Relaxed structures: Cmcm NbB(010) on Fm-3m TiC(100)

8 cells of NbB(010) on 9 of TiC(100), with [10-1] along [011]; the film is strained by +2.5% and −1.5% in the plane and +0.0% along its normal. The learned potential PET-MAD placed the film on the substrate, for up to three pairs of terminations. DFT then relaxed up to 6 Å on each side of the interface, with the rest of the substrate held and the rest of the film rigid, and the same atoms of each slab alone.

The interface (48 B, 54 C, 48 Nb and 54 Ti atoms), relaxed in r2SCAN+rVV10:
204
Lattice="9.1767 0 0 0 9.1767 0 0 0 38.4" pbc="T T F"
C -0.001 0 7.094
C 3.058 0 7.094
C 6.117 0 7.094
C -0.001 3.059 7.094
C 3.058 3.059 7.094
C 6.117 3.059 7.094
C -0.001 6.118 7.094
C 3.058 6.118 7.094
C 6.117 6.118 7.094
Ti 1.528 1.53 7.194
Ti 4.587 1.53 7.194
Ti 7.646 1.53 7.194
Ti 1.528 4.589 7.194
Ti 4.587 4.589 7.194
Ti 7.646 4.589 7.194
Ti 1.528 7.648 7.194
Ti 4.587 7.648 7.194
Ti 7.646 7.648 7.194
Ti 3.058 0.002 9.284
Ti 6.117 0.002 9.284
Ti 9.176 0.002 9.284
C 1.528 1.529 9.267
C 4.587 1.529 9.267
C 7.645 1.529 9.267
Ti 3.058 3.061 9.284
Ti 6.117 3.061 9.284
Ti 9.176 3.061 9.284
C 1.528 4.588 9.267
C 4.587 4.588 9.267
C 7.645 4.588 9.267
Ti 3.058 6.12 9.284
Ti 6.117 6.12 9.284
Ti 9.176 6.12 9.284
C 1.528 7.647 9.267
C 4.587 7.647 9.267
C 7.645 7.647 9.267
C 0 -0.001 11.42
C 3.058 -0.001 11.42
C 6.117 -0.001 11.42
Ti 1.528 1.532 11.428
Ti 4.587 1.532 11.428
Ti 7.646 1.532 11.428
C 0 3.058 11.42
C 3.058 3.058 11.42
C 6.117 3.058 11.42
Ti 1.528 4.591 11.428
Ti 4.587 4.591 11.428
Ti 7.646 4.591 11.428
C 0 6.117 11.42
C 3.058 6.117 11.42
C 6.117 6.117 11.42
Ti 1.528 7.65 11.428
Ti 4.587 7.65 11.428
Ti 7.646 7.65 11.428
Ti 3.067 0.01 13.573
Ti 9.167 0.01 13.573
C 1.53 1.533 13.59
C 4.588 1.53 13.601
C 7.647 1.53 13.602
Ti 0.009 3.062 13.567
Ti 3.049 3.057 13.567
Ti 6.117 3.059 13.573
C 1.528 4.586 13.59
C 4.588 4.589 13.602
C 7.647 4.589 13.601
Ti 3.067 6.109 13.573
Ti 6.119 6.127 13.567
Ti 9.167 6.109 13.573
C 1.529 7.648 13.616
C 4.591 7.649 13.59
C 7.644 7.647 13.59
Ti 6.115 9.168 13.567
Ti 1.529 7.648 15.633
C 6.121 0.011 15.749
Ti 1.524 1.492 15.728
Ti 4.6 1.542 15.698
Ti 7.637 1.54 15.688
C 3.069 3.063 15.749
C 9.166 3.056 15.749
Ti 1.534 4.627 15.728
Ti 4.598 4.579 15.688
Ti 7.635 4.577 15.698
C 6.114 6.107 15.749
Ti 4.55 7.643 15.728
Ti 7.685 7.653 15.728
C 6.117 3.059 15.765
C 0.005 6.123 15.774
C 3.054 6.122 15.772
C 0.004 9.173 15.772
C 3.053 9.172 15.774
Ti 0.072 3.062 17.755
Ti 2.986 3.056 17.756
Ti 6.121 6.19 17.756
Ti 6.114 9.105 17.755
Ti 3.152 0.094 17.874
Ti 9.079 0.097 17.893
Ti 6.117 3.059 17.871
Ti 3.156 6.021 17.893
Ti 9.083 6.024 17.874
C 1.529 1.488 17.957
C 1.53 4.631 17.957
C 4.546 7.647 17.957
C 7.689 7.648 17.957
C 4.627 1.569 18.166
C 7.606 1.571 18.192
C 4.629 4.548 18.192
C 7.608 4.55 18.166
C 1.53 7.647 19.255
Nb 1.537 0.778 20.137
Nb 6.128 0.945 20.145
Nb 8.232 3.049 20.145
Nb 4.004 3.069 20.145
Nb 6.108 5.173 20.145
Nb 1.523 5.34 20.137
Nb 8.399 7.641 20.137
Nb 3.837 7.654 20.137
B 1.53 7.647 20.941
B 3.82 0.76 21.007
B 8.411 0.766 20.992
B 1.53 3.059 20.96
B 3.825 5.352 20.992
B 8.417 5.357 21.007
B 6.118 7.647 20.96
B 6.118 3.059 21.114
B 0.376 1.924 21.909
B 2.684 4.194 21.909
B 4.983 6.494 21.909
B 7.253 8.801 21.909
B 4.963 1.903 22.01
B 7.274 4.215 22.01
B 0.375 6.492 21.954
B 2.685 8.802 21.954
Nb 2.67 1.918 22.703
Nb 7.273 1.904 22.745
Nb 0.39 4.201 22.703
Nb 4.963 4.214 22.745
Nb 2.678 6.499 22.703
Nb 7.26 6.507 22.703
Nb 0.382 8.795 22.703
Nb 4.977 8.787 22.703
Nb 0.384 6.502 24.548
Nb 2.675 8.793 24.548
Nb 0.387 1.911 24.551
Nb 4.97 1.911 24.561
Nb 2.673 4.207 24.551
Nb 7.266 4.207 24.561
Nb 4.97 6.505 24.551
Nb 7.266 8.79 24.551
B 2.677 1.911 25.293
B 7.266 1.911 25.293
B 0.383 4.206 25.293
B 4.971 4.206 25.293
B 2.677 6.5 25.293
B 7.266 6.5 25.293
B 0.383 8.794 25.293
B 4.971 8.794 25.293
B 1.53 0.766 26.333
B 6.119 0.766 26.333
B 3.824 3.06 26.333
B 8.413 3.06 26.333
B 1.53 5.354 26.333
B 6.119 5.354 26.333
B 3.824 7.649 26.333
B 8.413 7.649 26.333
Nb 3.824 0.766 27.074
Nb 8.412 0.766 27.074
Nb 1.53 3.06 27.074
Nb 6.118 3.06 27.074
Nb 3.824 5.354 27.074
Nb 8.412 5.354 27.074
Nb 1.53 7.648 27.074
Nb 6.118 7.648 27.074
Nb 1.531 0.762 28.89
Nb 6.119 0.762 28.89
Nb 3.825 3.056 28.89
Nb 8.413 3.056 28.89
Nb 1.531 5.35 28.89
Nb 6.119 5.35 28.89
Nb 3.825 7.644 28.89
Nb 8.413 7.644 28.89
B 3.825 0.763 29.633
B 8.413 0.763 29.633
B 1.531 3.057 29.633
B 6.119 3.057 29.633
B 3.825 5.352 29.633
B 8.413 5.352 29.633
B 1.531 7.646 29.633
B 6.119 7.646 29.633
B 0.381 1.905 30.641
B 4.97 1.905 30.641
B 2.675 4.199 30.641
B 7.264 4.199 30.641
B 0.381 6.493 30.641
B 4.97 6.493 30.641
B 2.675 8.787 30.641
B 7.264 8.787 30.641
Nb 2.674 1.907 31.362
Nb 7.263 1.907 31.362
Nb 0.38 4.201 31.362
Nb 4.969 4.201 31.362
Nb 2.674 6.495 31.362
Nb 7.263 6.495 31.362
Nb 0.38 8.789 31.362
Nb 4.969 8.789 31.362

The strained slab of Cmcm NbB(010) alone (48 B and 48 Nb atoms), relaxed in r2SCAN+rVV10:
96
Lattice="9.1767 0 0 0 9.1767 0 0 0 25.6" pbc="T T F"
Nb 1.532 0.765 7.203
Nb 6.119 0.765 7.203
Nb 3.826 3.058 7.203
Nb 8.414 3.058 7.203
Nb 1.531 5.353 7.203
Nb 6.12 5.353 7.203
Nb 3.826 7.646 7.203
Nb 8.414 7.646 7.203
B 3.825 0.764 7.947
B 8.414 0.764 7.946
B 1.531 3.058 7.946
B 6.12 3.058 7.947
B 3.825 5.352 7.946
B 8.414 5.353 7.947
B 1.531 7.647 7.946
B 6.12 7.647 7.947
B 0.385 1.912 8.921
B 4.973 1.912 8.921
B 2.679 4.206 8.921
B 7.267 4.206 8.921
B 0.385 6.5 8.921
B 4.973 6.5 8.921
B 2.679 8.794 8.921
B 7.267 8.794 8.921
Nb 2.679 1.912 9.691
Nb 7.267 1.912 9.69
Nb 0.385 4.206 9.69
Nb 4.973 4.206 9.69
Nb 2.679 6.5 9.69
Nb 7.267 6.5 9.691
Nb 0.385 8.794 9.69
Nb 4.973 8.794 9.69
Nb 0.385 1.912 11.55
Nb 4.973 1.912 11.55
Nb 2.679 4.206 11.55
Nb 7.267 4.206 11.55
Nb 0.385 6.5 11.55
Nb 4.973 6.5 11.55
Nb 2.679 8.794 11.55
Nb 7.267 8.794 11.55
B 2.679 1.911 12.281
B 7.268 1.911 12.281
B 0.385 4.205 12.281
B 4.973 4.205 12.281
B 2.679 6.5 12.281
B 7.268 6.5 12.281
B 0.385 8.794 12.281
B 4.973 8.794 12.281
B 1.532 0.766 13.321
B 6.121 0.766 13.321
B 3.826 3.06 13.321
B 8.415 3.06 13.321
B 1.532 5.354 13.321
B 6.121 5.354 13.321
B 3.826 7.648 13.321
B 8.415 7.648 13.321
Nb 3.826 0.765 14.063
Nb 8.414 0.765 14.063
Nb 1.532 3.06 14.063
Nb 6.12 3.06 14.063
Nb 3.826 5.354 14.063
Nb 8.414 5.354 14.063
Nb 1.532 7.648 14.063
Nb 6.12 7.648 14.063
Nb 1.533 0.761 15.878
Nb 6.121 0.761 15.878
Nb 3.827 3.056 15.878
Nb 8.415 3.056 15.878
Nb 1.533 5.35 15.878
Nb 6.121 5.35 15.878
Nb 3.827 7.644 15.878
Nb 8.415 7.644 15.878
B 3.827 0.763 16.621
B 8.415 0.763 16.621
B 1.533 3.057 16.621
B 6.121 3.057 16.621
B 3.827 5.351 16.621
B 8.415 5.351 16.621
B 1.533 7.645 16.621
B 6.121 7.645 16.621
B 0.383 1.904 17.63
B 4.971 1.904 17.63
B 2.677 4.199 17.63
B 7.266 4.199 17.63
B 0.383 6.493 17.63
B 4.971 6.493 17.63
B 2.677 8.787 17.63
B 7.266 8.787 17.63
Nb 2.676 1.906 18.35
Nb 7.265 1.906 18.35
Nb 0.382 4.2 18.35
Nb 4.971 4.2 18.35
Nb 2.676 6.495 18.35
Nb 7.265 6.495 18.35
Nb 0.382 8.789 18.35
Nb 4.971 8.789 18.35
